Relaxed crystal structures

Cd4Te3Se (P-43m), relaxed in r2SCAN+rVV10:
{"group": "P-43m", "cell": {"a": 6.414}, "sites": [["Cd", "4e", 0.2409, 0.2409, 0.2409], ["Te", "3c", 0, 0.5, 0.5], ["Se", "1a", 0, 0, 0]]}

Be4Te3Se (P-4m2), relaxed in r2SCAN+rVV10:
{"group": "P-4m2", "cell": {"a": 3.907, "c": 11.01}, "sites": [["Be", "2g", 0, 0.5, 0.13], ["Be", "2g", 0, 0.5, 0.6101], ["Te", "1a", 0, 0, 0], ["Te", "2f", 0.5, 0.5, 0.2596], ["Se", "1d", 0, 0, 0.5]]}

Hg3SeF4 (Cc), relaxed in r2SCAN+rVV10:
{"group": "Cc", "cell": {"a": 11.466, "b": 6.17, "c": 8.773, "beta": 107.39}, "sites": [["Hg", "4a", 0, -0.0132, 0], ["Hg", "4a", 0.1066, 0.4866, 0.7057], ["Hg", "4a", 0.3346, 0.0199, 0.3195], ["Se", "4a", 0.2022, 0.1915, 0.5944], ["F", "4a", 0.0112, 0.2321, 0.2393], ["F", "4a", 0.0283, 0.3646, 0.9205], ["F", "4a", 0.3256, 0.394, 0.3676], ["F", "4a", 0.3934, 0.1625, 0.064]]}

Sr4SeS3 (C2/m), relaxed in r2SCAN+rVV10:
{"group": "C2/m", "cell": {"a": 14.241, "b": 4.293, "c": 7.44, "beta": 100.04}, "sites": [["Sr", "4i", 0.1255, 0, 0.3804], ["Sr", "4i", 0.3714, 0, 0.129], ["Se", "2a", 0, 0, 0], ["S", "2d", 0, 0.5, 0.5], ["S", "4i", 0.2514, 0, 0.7491]]}

Zn4SeS3 (R3m), relaxed in r2SCAN+rVV10:
{"group": "R3m", "cell": {"a": 3.842, "c": 37.696}, "sites": [["Zn", "3a", 0, 0, 0], ["Zn", "3a", 0, 0, 0.2444], ["Zn", "3a", 0, 0, 0.4963], ["Zn", "3a", 0, 0, 0.748], ["Se", "3a", 0, 0, 0.3092], ["S", "3a", 0, 0, 0.0614], ["S", "3a", 0, 0, 0.558], ["S", "3a", 0, 0, 0.8097]]}

Be4Te3Se (I-42m), relaxed in r2SCAN+rVV10:
{"group": "I-42m", "cell": {"a": 5.519, "c": 11.023}, "sites": [["Be", "8i", 0.2354, 0.2354, 0.1197], ["Se", "2a", 0, 0, 0], ["Te", "2b", 0, 0, 0.5], ["Te", "4d", 0, 0.5, 0.25]]}
